Relaxed structures: amorphous Ge32Sb19As11Te38

A learned potential made each cell by melting and quenching, and DFT then relaxed it at 0 K.

A cell of the glass, with its volume free (11 As, 32 Ge, 19 Sb and 38 Te atoms), relaxed in r2SCAN+rVV10:
100
Lattice="14.5692 0 0 0 14.5692 0 0 0 14.5692" pbc="T T T"
Ge 8.843 13.944 0.179
Ge 9.138 1.841 0.378
Te 0.506 8.848 0.748
Ge 4.956 3.261 0.784
Te 7.232 5.259 0.92
Te 7.228 9.759 0.857
Te 11.164 9.157 0.965
As 2.898 10.056 1.174
Ge 13.771 4.664 1.63
Sb 5.406 11.817 1.616
Ge 0.153 2.36 1.697
Ge 12.03 13.267 1.869
Ge 9.342 10.638 2.048
Te 3.065 14.256 2.096
Te 6.256 1.379 2.243
Sb 11.119 4.34 2.241
Ge 2.489 6.356 2.294
Ge 1.374 11.872 2.258
As 9.594 13.091 2.317
Ge 8.317 3.201 2.397
Ge 13.073 0.822 2.812
Te 3.936 4.318 3.116
Ge 6.437 6.582 3.106
Te 3.9 8.455 3.123
Te 12.935 11.139 3.167
Sb 0.073 6.436 3.489
Sb 1.945 1.97 3.697
As 6.641 12.771 3.826
As 11.3 2.13 3.866
Ge 8.721 7.62 3.982
Te 11.153 6.4 4.183
As 9.341 9.979 4.377
As 0.102 0.043 4.534
Te 1.956 10.997 4.735
As 6.99 10.559 4.914
Sb 8.208 1.273 5.113
Te 0.551 4.289 5.281
Ge 6.793 5.308 5.383
Sb 4.469 13.429 5.369
Sb 14.038 12.058 5.596
Sb 12.47 3.345 5.915
Te 10.589 12.961 5.905
Ge 5.834 1.01 6.297
Te 8.701 3.77 6.378
Te 7.803 7.477 6.457
Te 12.479 9.425 6.549
Te 3.805 2.634 6.742
Te 1.369 7.969 6.748
Ge 7.811 12.184 6.666
Te 13.873 1.028 6.795
Ge 4.914 5.008 7.048
Sb 10.063 0.82 7.338
As 5.339 12.319 7.702
Ge 11.139 11.284 7.903
Te 12.506 6.114 8.29
Sb 2.975 6.413 8.427
Ge 9.755 5.707 8.463
Te 8.761 10.486 8.467
Ge 6.043 14.543 8.516
Ge 14.028 8.506 8.601
Te 5.022 8.293 8.783
As 3.241 11.704 8.964
Sb 2.336 14.212 9.135
Te 6.118 4.198 9.363
Te 8.489 14.349 9.421
Te 12.496 0.049 9.924
Ge 3.534 3.304 9.916
Te 0.001 11.379 9.955
As 10.217 3.679 10.105
Te 8.773 7.584 10.15
Ge 11.965 11.981 10.178
Te 0.011 3.239 10.282
Ge 12.4 4.744 10.535
Te 4.524 0.736 10.599
Ge 7.125 5.912 11.2
Te 1.626 7.993 11.233
Ge 4.176 8.761 11.201
Ge 4.208 11.259 11.247
Sb 0.604 13.799 11.438
Sb 10.382 0.9 11.724
Te 12.309 8.661 11.707
Te 6.658 11.851 11.916
Ge 8.929 4.444 12.088
Te 3.367 4.204 12.521
Ge 0.329 10.094 12.543
Ge 12.48 6.167 12.577
Ge 0.838 3.488 12.749
Sb 10.21 12.687 12.812
Te 7.512 2.356 12.891
Te 5.65 7.327 12.876
Sb 9.74 8.75 13.072
Te 2.502 12.103 13.059
Ge 14.406 5.416 13.924
Te 11.612 2.236 13.977
Sb 10.187 5.94 13.954
Te 12.785 12.655 13.972
As 0.667 1.406 14.05
Sb 6.233 13.714 14.149
Sb 2.113 6.824 14.161
Sb 3.324 1.19 14.256

A cell of the glass, with its volume free (11 As, 32 Ge, 19 Sb and 38 Te atoms), relaxed in r2SCAN+rVV10:
100
Lattice="14.6122 0 0 0 14.6122 0 0 0 14.6122" pbc="T T T"
Te 14.181 2.056 0.538
Ge 4.262 1.669 0.932
Sb 11.009 5.233 0.871
Ge 9.188 11.903 0.865
Te 7.361 6.204 1.013
Ge 0.539 14.289 1.047
Ge 11.641 11.589 1.514
Te 13.748 5.317 1.769
Te 1.043 8.507 1.904
Ge 5.4 4.72 1.975
Te 11.688 9.097 2.215
Ge 5.979 10.27 2.193
Ge 3.601 7.879 2.27
Sb 2.088 11.203 2.349
Ge 2.446 0.719 2.391
Te 10.404 1.637 2.438
Ge 13.342 13.225 2.414
Te 6.203 2.306 2.579
Te 7.444 12.336 2.795
Sb 7.619 8.245 2.919
Ge 13.866 2.911 3.564
As 4.082 5.857 3.732
As 4.031 9.924 3.652
Te 3.908 13.626 3.811
Ge 11.841 14.575 3.813
Te 1.921 2.724 3.915
Ge 12.958 6.338 4.076
Te 0.162 12.185 4.403
Te 10.419 6.391 4.477
Ge 10.236 9.114 4.501
Sb 14.133 8.719 4.559
Te 10.431 12.537 4.622
Sb 5.73 7.53 5.035
Te 9.575 2.927 5.397
Te 13.31 0.942 5.714
Te 13.772 4.671 5.891
As 7.473 14.295 6.128
Te 7.9 10.105 6.306
Te 1.608 7.986 6.406
Ge 12.477 12.002 6.392
Ge 1.808 10.638 6.467
Ge 3.427 13.777 6.467
Te 12.106 9.293 6.605
Te 7.781 6.323 6.73
Te 5.018 2.964 6.784
Ge 11.83 2.984 6.937
Te 4.458 11.398 7.003
Ge 5.404 0.419 7.308
Ge 9.004 1.229 7.287
Ge 7.941 12.373 7.583
Ge 10.922 7.097 8.234
As 11.075 0.257 8.304
Te 4.275 6.234 8.281
Ge 7.44 8.458 8.311
Sb 1.327 14.142 8.284
As 1.735 4.647 8.505
Te 10.421 12.317 8.478
Te 0.426 11.448 8.615
Ge 3.121 2.532 8.847
Ge 6.476 4.211 8.769
Te 14.411 2.811 8.969
Ge 6.019 12.214 9.074
As 8.279 2.353 9.35
Sb 10.09 4.312 9.429
Te 13.227 7.314 9.639
As 5.506 14.491 9.717
Ge 5.374 8.389 9.78
Te 9.449 8.63 9.965
Ge 3.184 13.795 10.264
Te 2.092 8.432 10.45
Ge 1.79 5.792 10.723
Sb 10.274 0.794 10.796
Te 4.92 3.036 10.885
Ge 4.241 5.514 10.886
As 5.634 10.7 10.927
As 3.25 11.333 10.893
Te 13.029 14.143 11.085
Ge 11.747 3.555 11.452
Sb 11.804 11.62 11.5
Sb 9.072 12.812 11.51
Sb 8.616 5.771 11.637
Ge 12.819 5.791 11.67
As 6.071 6.97 11.697
Sb 14.314 2.582 11.801
Sb 2.518 0.679 12.399
As 0.396 5.1 12.612
Te 8.075 3.345 13.192
Sb 0.657 13.187 13.203
Sb 1.752 8.589 13.285
Te 11.443 7.153 13.477
Ge 10.675 3.237 13.647
Sb 2.797 11.302 13.574
Te 4.915 14.486 13.742
Te 12.993 10.846 13.948
Te 8.668 14.059 14.039
Te 8.606 9.761 14.063
Sb 4.493 7.706 14.226
Sb 5.779 10.374 14.156
Sb 11.531 0.796 14.567
Te 3.771 4.135 14.61

A cell of the glass, with its volume free (11 As, 32 Ge, 19 Sb and 38 Te atoms), relaxed in r2SCAN+rVV10:
100
Lattice="14.4799 0 0 0 14.4799 0 0 0 14.4799" pbc="T T T"
Ge 8.351 14.011 0.012
Te 4.779 4.634 0.428
As 1.145 9.092 0.497
Te 12.621 6.948 0.839
Ge 0.879 11.518 0.903
Ge 7.884 11.61 0.934
Te 8.408 6.388 1.165
Sb 7.267 3.198 1.301
Te 3.386 12.224 1.302
Te 1.975 1.908 1.383
Sb 3.655 9.352 1.482
Te 10.568 0.127 1.572
Te 6.387 0.454 1.772
Te 9.896 10.159 1.876
Ge 10.955 5.007 2.003
Te 2.034 6.074 2.337
Ge 14.323 0.487 2.44
Te 13.654 11.604 2.828
Ge 9.38 2.5 2.973
Te 12.968 3.114 3.091
Ge 7.638 8.917 3.193
Sb 13.921 6.514 3.357
Te 6.635 11.45 3.408
Ge 2.322 2.643 3.895
Te 5.52 6.95 3.94
As 9.667 13.666 3.873
As 7.779 0.78 4.019
Sb 13.969 9.296 4.381
Te 1.776 0.092 4.475
Te 4.9 2.894 4.533
Ge 2.956 7.059 4.561
Te 10.918 7.091 4.685
As 2.114 9.375 4.832
Sb 4.1 11.561 4.882
Ge 0.685 4.268 5.05
Te 8.315 3.929 5.241
Ge 8.891 8.667 5.437
Ge 10.902 0.582 5.638
Ge 12.044 2.871 5.58
Ge 10.55 4.938 6.14
Sb 6.001 5.368 6.243
Te 12.839 13.403 6.268
Te 10.287 10.635 6.499
Te 5.348 13.869 6.482
Te 2.468 5.612 6.683
Te 5.38 9.758 6.736
Ge 8.047 12.441 6.67
Sb 0.56 0.518 7.029
As 14.059 3.013 6.965
Sb 4.062 1.968 7.192
As 13.798 9.013 7.527
Sb 2.013 9.222 7.544
As 1.795 11.921 7.526
Te 7.767 7.39 7.575
Te 9.217 0.287 7.663
Sb 13.289 6.438 8.028
As 9.649 5.619 8.4
Ge 4.062 12.514 8.385
As 6.198 2.962 8.559
Ge 9.495 9.741 9.096
As 7.632 11.615 9.053
Ge 11.399 13.877 9.314
Te 11.633 2.773 9.412
Ge 5.356 10.585 9.353
As 11.181 7.184 9.48
Te 3.888 7.173 9.592
Te 1.867 3.296 9.677
Ge 13.369 10.144 9.669
Ge 0.671 11.865 9.72
Te 3.616 0.169 9.868
Ge 11.246 11.366 9.878
Ge 6.144 0.956 10.14
Sb 0.524 5.85 10.331
Te 14.194 14.263 10.312
Sb 4.833 4.449 10.504
Sb 9.117 3.773 10.714
Ge 7.676 13.435 10.694
Ge 12.975 4.248 11.117
Te 7.107 6.073 11.528
Te 2.454 11.634 11.678
Te 13.635 8.614 11.809
Sb 10.042 14.075 11.779
Sb 10.883 5.628 12.073
Ge 3.53 7.799 12.065
Sb 8.954 9.396 12.111
Te 5.601 2.036 12.448
Ge 1.377 14.203 12.448
Sb 2.086 2.714 12.47
Te 5.893 12.715 12.538
Ge 1.575 9.28 12.584
Sb 10.979 11.41 12.553
Te 13.838 2.578 13.019
Te 2.34 5.696 13.224
Sb 8.467 2.234 13.29
Ge 6.922 10.43 13.416
Ge 5.147 8.697 13.782
Ge 6.361 6.515 13.999
Te 13.963 13.311 14.081
Te 10.912 3.505 14.24
Ge 10.124 8.178 14.424

A cell of the glass, with its volume free (11 As, 32 Ge, 19 Sb and 38 Te atoms), relaxed in r2SCAN+rVV10:
100
Lattice="14.6446 0 0 0 14.6446 0 0 0 14.6446" pbc="T T T"
Ge 2.599 1.925 0.244
Ge 0.181 1.057 0.42
Ge 7.619 7.478 0.55
Sb 9.762 0.861 0.692
Ge 0.855 11.833 0.686
Ge 12.022 13.314 0.978
Ge 0.279 4.687 1.1
Ge 10.032 5.415 1.127
Ge 3.924 9.45 1.077
As 13.181 11.015 1.077
Te 7.252 2.155 1.172
Sb 0.129 7.345 1.498
Te 10.133 9.092 1.463
Sb 8.006 11.216 1.766
Ge 3.935 13.834 1.803
Te 11.383 3.069 1.947
Te 3.833 6.982 1.949
Te 3.831 1.747 2.493
Te 13.8 14.629 2.567
Ge 6.394 7.087 2.759
As 1.988 12.637 2.764
Te 12.458 6.879 3.034
Ge 11.789 10.409 3.207
Te 5.81 12.775 3.249
Te 10.382 12.802 3.209
Te 0.925 3.672 3.432
Sb 3.591 10.633 3.506
Sb 7.902 4.712 3.587
Te 7.166 9.392 3.923
Te 0.952 9.543 4.47
Te 7.661 0.589 4.743
Sb 9.593 2.598 4.735
Sb 13.245 4.722 4.716
Ge 1.752 6.878 4.661
Te 5.519 4.268 5.155
Te 9.319 6.347 5.475
Sb 13.107 13.012 5.632
Te 13.003 1.195 5.763
Te 3.64 0.492 6.055
Ge 5.864 1.875 6.151
As 10.028 10.811 6.295
Te 3.868 7.37 6.463
Te 0.064 6.094 6.685
Ge 6.14 9.569 6.724
Te 4.081 11.308 6.814
Ge 9.149 4.107 6.884
Te 0.964 12.826 6.923
Ge 2.073 9.451 7.035
Te 7.743 11.929 7.025
As 2.236 2.217 7.451
Sb 12.9 9.295 7.597
As 10.226 8.827 7.822
Te 9.7 0.385 7.891
Te 11.636 4.199 7.987
Sb 11.748 11.986 7.961
Ge 11.996 1.592 8.107
Sb 6.944 4.535 8.524
Ge 1.127 0.209 8.562
As 6.279 1.959 8.621
Ge 2.502 6.74 8.731
Ge 5.209 9.899 9.161
Ge 3.957 2.59 9.259
Ge 8.195 11.791 9.647
Te 7.342 8 9.931
Te 13.595 0.766 10.037
Ge 9.482 9.684 10.125
Sb 0.126 4.872 10.243
Te 4.129 5.021 10.225
Ge 13.283 8.525 10.241
Ge 9.113 14.037 10.222
As 11.197 7.132 10.308
Te 3.146 8.856 10.343
Te 2.598 13.707 10.346
As 8.803 4.358 10.473
Te 5.861 11.859 10.765
Sb 11.944 4.629 10.978
Ge 3.052 1.442 11.244
Sb 6.999 0.572 11.427
Te 13.513 10.874 11.412
Ge 8.044 6.277 11.767
Sb 0.515 7.254 11.773
Sb 0.795 2.795 12.069
Ge 8.507 2.643 12.211
Sb 10.763 13.743 12.303
Ge 10.124 7.321 12.538
As 10.695 1.714 12.942
Sb 9.923 9.868 13.145
As 4.446 1.352 13.288
Te 8.139 13.402 13.47
Te 0.233 13.649 13.465
Te 6.253 5.625 13.619
Ge 12.559 9.826 13.606
As 11.569 5.791 13.731
Ge 13.4 7.459 13.832
Te 2.121 10.034 13.903
Te 4.379 13.448 13.86
Te 2.367 4.43 14.016
Sb 13.202 3.115 14.329
Ge 8.296 4.009 14.288
Te 6.272 9.655 14.389

A cell of the glass, with its volume free (11 As, 32 Ge, 19 Sb and 38 Te atoms), relaxed in r2SCAN+rVV10:
100
Lattice="14.5559 0 0 0 14.5559 0 0 0 14.5559" pbc="T T T"
Sb 8.918 0.784 0.023
Ge 3.572 4.648 0.273
Ge 8.052 6.446 0.287
Sb 13.838 4.556 0.54
Ge 1.667 1.801 0.727
Sb 6.409 14.14 0.92
Te 1.589 9.451 0.964
Te 5.482 6.693 1.305
Te 13.469 12.664 1.377
Ge 12.339 0.519 1.531
Te 3.152 12.795 1.646
Te 8.761 8.771 1.683
As 3.649 2.671 1.94
Ge 14.083 2.264 2.021
Te 1.221 6.071 2.118
As 9.805 12.286 2.11
As 10.026 0.182 2.406
Te 7.98 4.225 2.433
Te 11.407 6.027 2.365
Ge 6.307 9.911 2.554
Ge 7.402 12.263 2.633
Ge 10.591 3.518 2.907
Te 13.41 9.088 3.429
Ge 2.302 3.948 3.516
Sb 1.743 14.396 3.54
Ge 9.624 7.498 3.81
Ge 13.875 6.472 4.099
Te 7.391 1.425 4.156
As 3.612 7.688 4.327
Te 3.734 11.166 4.344
Ge 10.485 11.649 4.398
Te 0.159 2.79 4.518
Ge 7.756 5.877 4.519
Ge 11.173 9.275 4.81
Ge 7.197 13.442 4.788
Te 12.478 13.358 4.86
Sb 0.954 11.963 4.966
Te 7.004 9.447 5.146
Ge 5.31 6.152 5.25
Ge 10.599 3.778 5.49
As 3.869 4.128 5.492
As 1.637 6.773 5.528
As 3.42 0.337 5.609
Ge 5.201 1.993 5.578
Ge 4.964 13.023 5.74
As 9.007 12.429 6.27
Sb 4.303 9.21 6.422
Te 8.485 4.716 6.722
Te 12.342 5.419 6.807
Ge 10.837 14.079 6.788
Te 1.041 8.896 6.931
Ge 11.236 1.939 7.032
As 13.613 1.481 7.287
Te 11.606 9.183 7.395
Ge 14.435 3.813 7.643
Te 1.283 12.657 7.678
Sb 2.495 5.133 7.774
Te 6.298 1.681 7.922
Te 5.193 6.59 7.863
As 2.193 0.544 8.197
Te 5.184 12.153 8.166
Te 7.415 8.944 8.601
Sb 9.594 10.832 8.551
Ge 4.535 0.04 8.974
Te 11.932 13.172 8.985
Te 10.115 2.664 9.301
Ge 11.45 4.988 9.405
Sb 0.795 8.008 9.662
Sb 13.981 10.625 9.902
Sb 13.072 1.133 9.996
Te 3.274 3.277 10.103
Te 13.893 4.378 10.241
Sb 3.44 8.98 10.295
Te 7.513 4.963 10.369
Ge 10.996 7.321 10.428
Ge 8.429 7.388 10.488
Te 1.104 0.151 10.648
Sb 8.824 13.64 10.566
Sb 6.421 12.077 11.2
Ge 5.072 4.684 11.339
Te 7.433 1.423 11.448
Te 11.556 10.291 11.46
Sb 5.008 0.018 11.63
As 3.034 11.025 11.96
Te 3.478 6.732 12.18
Ge 0.596 10.941 12.304
Ge 12.429 14.251 12.359
Te 7.56 8.501 12.766
Te 11.156 6.33 12.906
Sb 10.065 13.029 13.136
Te 1.252 3.538 13.298
Sb 0.204 8.494 13.297
Te 5.546 3.382 13.52
Ge 14.405 13.07 13.499
Te 12.139 1.883 13.83
Ge 5.038 8.251 13.783
Sb 11.96 8.861 13.928
Sb 2.288 14.187 13.885
Te 6.776 11.764 13.971
Ge 3.877 10.475 14.323

A cell of the glass, with its volume free (11 As, 32 Ge, 19 Sb and 38 Te atoms), relaxed in r2SCAN+rVV10:
100
Lattice="14.5833 0 0 0 14.5833 0 0 0 14.5833" pbc="T T T"
Ge 12.936 7.008 0.094
Te 12.022 9.455 0.087
Ge 3.925 2.399 0.32
Sb 2.81 9.67 0.33
Te 8.744 11.952 0.259
As 3.923 7.238 0.449
Sb 6.608 2.191 0.763
Sb 5.989 12.302 0.786
Te 12.104 13.07 0.918
Te 9.952 1.726 1.644
Sb 0.137 0.011 1.718
Ge 7.339 5.887 1.672
Ge 9 9.645 1.804
Sb 13.806 10.785 1.925
As 9.773 6.201 2.086
Ge 5.621 7.653 2.166
Ge 13.963 6.874 2.398
Te 2.735 1.603 2.54
Sb 0.823 4.675 2.488
Te 12.945 3.256 2.646
Te 1.206 8.682 2.776
Te 6.653 14.292 2.832
Te 6.5 10.004 2.948
Ge 10.468 13.428 3.031
Te 6.748 3.766 3.215
Sb 9.795 3.846 3.538
Te 3.324 11.965 3.593
As 10.266 10.931 3.722
Ge 4.249 14.381 3.842
As 12.067 7.383 3.885
As 12.442 9.843 4.13
Te 0.671 12.958 4.088
Te 4.283 6.706 4.204
Te 12.443 14.242 4.749
Ge 3.977 3.419 5.141
Te 8.867 7.117 5.09
Te 1.171 4.057 5.237
Sb 6.189 7.912 5.876
Ge 12.852 6.641 6.118
Ge 9.509 11.14 6.089
Te 7.032 11.904 6.087
Te 4.345 0.827 6.203
Sb 0.98 6.96 6.255
Te 9.394 0.747 6.35
Te 12.11 4.155 6.37
Ge 12.588 10.43 6.662
Ge 10.957 13.232 6.72
Sb 7.985 3.773 7.044
Ge 9.517 8.776 7.057
Te 0.545 9.939 7.315
Ge 6.325 5.79 7.488
Te 4.058 4.566 7.648
Te 3.964 9.249 7.646
As 11.832 8.278 7.667
Te 1.365 1.689 7.859
Sb 0.85 13.49 7.878
Ge 6.227 10.629 8.296
Ge 12.768 13.393 8.479
Sb 10.202 4.614 8.703
Ge 8.482 0.654 8.809
Sb 6.307 2.173 8.874
Te 1.261 6.195 8.99
Sb 13.998 2.998 9.391
Sb 8.244 9.11 9.472
Te 5.203 12.68 9.513
Ge 12.341 0.937 9.714
Ge 6.832 6.749 9.687
Ge 10.181 2.098 9.817
Ge 3.054 8.031 9.818
Ge 14.293 9.536 9.839
Te 9.178 13.012 9.938
Te 12.373 11.417 10.243
Sb 13.202 7.056 10.346
Sb 1.797 13.009 10.595
As 8.239 5.039 10.693
As 1.877 9.87 11.02
As 2.671 0.886 11.081
Ge 4.786 6.759 11.062
Te 3.78 4.379 11.402
Te 10.716 8.228 11.43
Ge 6.976 12.125 11.442
Ge 6.932 3.056 11.508
Ge 0.503 1.905 11.595
Te 13.013 0.321 12.238
Te 9.453 2.112 12.298
Ge 14.246 12.47 12.293
Ge 9.26 6.334 12.585
Te 4.673 10.425 12.686
Sb 0.32 6.659 12.816
Ge 5.302 7.928 13.14
As 0.761 9.257 13.121
Te 6.024 14.254 13.061
Ge 3.438 0.428 13.383
Te 7.849 8.396 13.486
Te 0.592 3.028 13.905
Ge 2.84 4.606 13.983
Te 6.72 4.784 13.994
Te 1.702 13.142 14.392
As 10.851 5.541 14.501
Sb 11.858 2.986 14.557
